Relaxed surfaces of DySbTe (P4/nmm)

Miller indices refer to the conventional cell with roughly a = 4.3 Å, c = 9.2 Å. A slab's termination, or an adsorbate's site, needn't be the most stable one. Unless it was free, the lattice is the bulk crystal's, which may come from another functional.

A (001) slab (4 Dy, 4 Sb and 4 Te atoms), relaxed in r2SCAN:
12
Lattice="4.2553 0 0 0 4.2553 0 0 0 31.6411" pbc="T T F"
Te 3.191 3.191 7.581
Dy 1.064 1.064 8.634
Sb 3.191 1.064 11.179
Sb 1.064 3.191 11.179
Dy 3.191 3.191 13.743
Te 1.064 1.064 14.676
Te 3.191 3.191 16.965
Dy 1.064 1.064 17.898
Sb 3.191 1.064 20.462
Sb 1.064 3.191 20.462
Dy 3.191 3.191 23.008
Te 1.064 1.064 24.06

A (111) slab (10 Dy, 10 Sb and 10 Te atoms), relaxed in r2SCAN:
30
Lattice="6.0179 0 0 3.0089 9.7716 0 0 0 28.0705" pbc="T T F"
Te 3.009 2.788 7.796
Dy 6.018 1.964 8.097
Sb 4.59 8.802 8.318
Sb 7.446 8.802 8.318
Te 6.018 5.009 8.597
Dy 3.009 5.823 9.032
Dy 3.009 1.026 10.544
Te 6.018 1.91 10.992
Sb 4.498 7.915 11.094
Sb 7.538 7.915 11.094
Te 3.009 4.107 11.514
Dy 6.018 5.014 11.762
Dy 6.018 0.064 13.447
Te 3.009 1.01 13.676
Sb 4.567 6.992 14.035
Sb 7.468 6.992 14.035
Te 6.018 3.203 14.395
Dy 3.009 4.148 14.624
Dy 6.018 8.97 16.308
Te 6.018 0.106 16.556
Sb 4.498 6.069 16.977
Sb 7.538 6.069 16.977
Te 3.009 2.302 17.079
Dy 6.018 3.186 17.527
Dy 3.009 8.161 19.038
Te 6.018 8.975 19.473
Sb 4.59 5.182 19.752
Sb 7.446 5.182 19.752
Dy 3.009 2.248 19.973
Te 6.018 1.424 20.274

A (212) slab (12 Dy, 12 Sb and 12 Te atoms), relaxed in r2SCAN:
36
Lattice="9.5151 0 0 1.903 10.0457 0 0 0 25.8949" pbc="T T F"
Te 10.028 8.364 7.608
Sb 8.894 2.498 8.086
Dy 3.134 9.558 8.556
Sb 2.16 2.729 8.887
Dy 10.139 5.61 9.076
Te 6.155 9.138 9.233
Te 3.409 6.638 9.448
Sb 5.29 3.177 9.782
Dy 7.105 0.235 9.887
Sb 8.021 3.411 10.637
Dy 6.126 6.255 10.816
Te 9.009 7.392 11.248
Te 2.319 9.875 11.313
Sb 1.507 3.7 11.546
Dy 3.363 0.988 11.601
Sb 4.304 4.019 12.344
Dy 2.415 6.82 12.419
Te 6.2 0.522 12.887
Te 5.218 8.13 13.008
Dy 9.003 1.832 13.476
Sb 7.115 4.633 13.551
Sb 9.911 4.952 14.349
Dy 8.055 7.664 14.294
Te 2.409 1.26 14.647
Te 11.002 8.822 14.581
Dy 5.292 2.397 15.079
Sb 3.397 5.241 15.258
Dy 4.313 8.417 16.007
Sb 6.128 5.475 16.113
Te 8.009 2.014 16.447
Te 7.167 9.56 16.662
Dy 1.279 3.042 16.818
Sb 9.259 5.923 17.008
Dy 10.187 9.14 17.339
Sb 2.524 6.154 17.809
Te 1.39 0.288 18.287

A (110) slab (20 Dy, 20 Sb and 20 Te atoms), relaxed in r2SCAN:
60
Lattice="9.2968 0 0 0 12.0358 0 0 0 30.3847" pbc="T T F"
Sb 9.256 1.591 7.804
Sb 9.22 4.403 7.786
Te 5.921 9.022 9.018
Te 5.688 2.994 9.14
Te 3.454 6.042 9.077
Te 3.451 11.991 9.088
Dy 2.542 2.999 9.341
Dy 6.603 0.05 9.405
Dy 6.597 5.948 9.381
Dy 2.81 9.015 9.505
Sb 0.01 7.492 10.532
Sb 9.26 4.527 10.644
Sb 0.017 10.538 10.577
Sb 9.255 1.473 10.682
Dy 6.76 9.021 12.145
Dy 2.552 0.019 12.179
Te 3.479 3.005 12.239
Dy 6.692 2.999 12.173
Dy 2.561 5.998 12.178
Te 5.769 6.014 12.234
Te 3.549 9.023 12.298
Te 5.764 12.026 12.251
Sb 0.003 7.535 13.534
Sb 0.003 10.533 13.565
Sb 9.287 4.485 13.712
Sb 0.006 1.516 13.755
Dy 2.535 3.005 15.21
Te 5.796 3.005 15.197
Te 3.501 6.022 15.188
Dy 6.761 6.022 15.175
Dy 2.513 9.03 15.203
Te 5.818 9.031 15.18
Te 3.479 12.031 15.205
Dy 6.784 12.033 15.182
Sb 9.29 7.511 16.629
Sb 0.01 4.542 16.672
Sb 9.293 10.53 16.82
Sb 9.294 1.492 16.851
Te 5.748 0.004 18.087
Te 5.818 6.022 18.145
Te 3.532 9.036 18.134
Dy 2.537 0.006 18.24
Te 3.528 3.013 18.151
Dy 6.736 3.029 18.207
Dy 2.605 6.027 18.212
Dy 6.745 9.008 18.206
Sb 0.036 4.5 19.741
Sb 0.042 7.554 19.702
Sb 9.28 10.524 19.807
Sb 9.287 1.535 19.853
Dy 6.486 0.011 20.879
Dy 2.7 3.079 21.004
Dy 6.755 6.028 21.044
Dy 2.694 8.976 20.98
Te 3.609 6.032 21.245
Te 5.843 2.985 21.307
Te 5.846 9.072 21.297
Te 3.376 0.005 21.366
Sb 0.077 4.623 22.598
Sb 0.041 7.436 22.581

A (313) slab (18 Dy, 18 Sb and 18 Te atoms), relaxed in r2SCAN:
54
Lattice="10.2244 0 0 -1.771 13.3393 0 0 0 27.3617" pbc="T T F"
Te 0.176 11.626 7.615
Sb 6.087 11.509 8.076
Te 0.193 7.468 8.846
Dy 0.275 0.476 8.874
Sb 7.223 0.726 9.117
Dy 2.885 12.052 9.139
Sb 5.928 7.521 9.234
Dy 8.769 9.924 9.677
Te 3.084 1.147 9.9
Te 0.124 3.407 9.958
Dy 2.832 7.89 10.42
Sb 6.089 3.579 10.5
Sb 5.408 10.06 10.476
Dy 8.696 5.936 10.909
Te 1.294 10.401 11.131
Te -1.649 12.587 11.499
Dy 2.94 3.686 11.595
Sb 5.404 6.108 11.679
Sb 4.538 12.907 11.745
Dy 8.643 1.876 12.104
Te 1.268 6.23 12.384
Te 8.547 8.603 12.543
Dy 1.283 13.099 12.739
Sb 5.487 2.111 12.912
Sb 4.396 8.763 13.149
Dy 6.795 11.038 13.407
Te 1.265 2.175 13.614
Te 8.558 4.559 13.748
Dy 1.257 9.035 13.955
Sb 3.656 11.311 14.212
Sb 4.336 4.623 14.45
Dy 6.768 6.974 14.623
Te -0.495 11.47 14.818
Te 8.555 0.504 14.978
Dy 1.18 4.858 15.258
Sb 3.514 7.166 15.617
Sb 4.418 0.626 15.682
Dy 6.882 3.048 15.767
Te -0.524 7.487 15.862
Te 6.758 9.672 16.23
Dy 1.126 0.798 16.453
Sb 3.734 3.155 16.862
Sb 2.644 10.014 16.886
Dy 5.219 12.183 16.942
Te 9.699 3.327 17.404
Te 6.739 5.587 17.462
Dy -0.718 10.149 17.685
Sb 2.124 12.552 18.128
Sb 2.599 6.008 18.245
Dy 5.167 8.021 18.223
Dy -0.677 6.258 18.488
Te 7.859 12.605 18.516
Sb 1.965 8.564 19.286
Te 7.876 8.447 19.747

A (101) slab (8 Dy, 8 Sb and 8 Te atoms), relaxed in r2SCAN:
24
Lattice="4.2553 0 0 0 10.2244 0 0 0 29.8364" pbc="T T F"
Te 3.191 2.005 7.626
Sb 3.191 7.685 7.912
Dy 1.064 0.364 9.12
Dy 3.191 4.656 9.226
Sb 1.064 7.234 9.803
Te 1.064 3.062 10.694
Te 3.191 0.109 11.485
Sb 3.191 6.211 12.053
Dy 3.191 3.008 13.002
Dy 1.064 8.626 13.003
Sb 1.064 5.426 13.858
Te 1.064 1.264 14.479
Te 3.191 8.559 15.357
Sb 3.191 4.397 15.978
Dy 3.191 1.197 16.834
Dy 1.064 6.815 16.835
Sb 1.064 3.611 17.783
Te 1.064 9.713 18.352
Te 3.191 6.761 19.143
Sb 3.191 2.589 20.033
Dy 1.064 5.166 20.611
Dy 3.191 9.459 20.716
Sb 1.064 2.138 21.924
Te 1.064 7.818 22.21

A (211) slab (12 Dy, 12 Sb and 12 Te atoms), relaxed in r2SCAN:
36
Lattice="9.5151 0 0 -3.806 9.4896 0 0 0 26.0537" pbc="T T F"
Te 4.351 6.887 7.504
Sb 6.036 1.142 8.01
Dy 4.519 4.029 8.603
Dy -2.583 7.925 8.731
Sb 8.839 1.299 8.776
Te 7.249 4.888 9.101
Te 0.398 7.297 9.386
Sb 2.438 1.529 9.588
Dy 3.245 8.361 10.077
Dy 0.41 4.227 10.357
Sb 5.156 1.628 10.662
Te 3.308 5.287 11.007
Sb 8.16 1.778 11.517
Te 6.134 7.679 11.499
Dy 6.231 4.474 12.064
Dy -0.449 8.764 12.072
Sb 1.468 1.979 12.323
Te -0.482 5.619 12.88
Te 2.385 8.068 13.173
Sb 4.241 2.219 13.731
Dy 2.352 4.924 13.982
Dy 5.187 9.214 13.99
Sb 7.064 2.42 14.537
Te 5.284 6.009 14.554
Te -1.405 8.401 15.047
Sb 0.553 2.57 15.392
Dy 1.493 9.46 15.696
Dy -1.342 5.326 15.977
Sb 3.271 2.669 16.465
Te 1.505 6.39 16.668
Te 4.169 8.8 16.953
Sb 6.385 2.899 17.278
Dy 4.487 5.763 17.323
Dy 1.19 0.169 17.451
Sb -0.327 3.056 18.043
Te -2.448 6.801 18.55

A (312) slab (16 Dy, 16 Sb and 16 Te atoms), relaxed in r2SCAN:
48
Lattice="11.0745 0 0 4.5343 11.7601 0 0 0 25.6805" pbc="T T F"
Sb 9.925 2.643 7.54
Te 4.878 4.971 7.912
Dy 13.337 11.281 8.255
Te 10.737 9.89 8.503
Sb 0.714 0.763 8.765
Sb 8.705 6.462 8.913
Dy 2.424 3.512 9.099
Te 3.358 8.706 9.136
Dy 7.129 3.403 9.258
Te 4.605 1.699 9.902
Sb 10.187 4.234 9.949
Dy 11.619 7.493 10.212
Dy 5.604 6.896 10.3
Sb 7.057 10.049 10.257
Te 8.12 0.748 10.767
Te 2.892 5.536 11.24
Sb 8.534 7.86 11.423
Dy 9.94 10.887 11.379
Sb 0.807 1.884 11.466
Dy 15.124 10.643 11.592
Te 6.511 4.42 11.968
Te 12.392 9.239 12.542
Dy 3.754 2.791 12.721
Sb 6.913 11.517 12.732
Sb 10.331 5.772 12.948
Dy 8.956 2.737 12.959
Te 4.852 8.05 13.139
Te 6.198 1.108 13.713
Dy 13.195 6.646 14.088
Sb 11.903 3.645 14.215
Dy 7.304 6.402 14.302
Sb 8.71 9.429 14.258
Te 14.352 11.753 14.44
Te 4.589 4.78 14.913
Sb 10.187 7.239 15.424
Dy 11.64 10.393 15.381
Dy 5.625 9.796 15.468
Sb 2.522 1.294 15.732
Te 8.104 3.829 15.779
Dy 5.58 2.126 16.423
Te 13.886 8.582 16.545
Dy 10.285 2.017 16.581
Sb 8.539 10.827 16.768
Sb 11.996 4.765 16.916
Te 6.507 7.399 17.177
Dy 3.907 6.008 17.425
Te 7.832 0.558 17.769
Sb 2.784 2.885 18.141
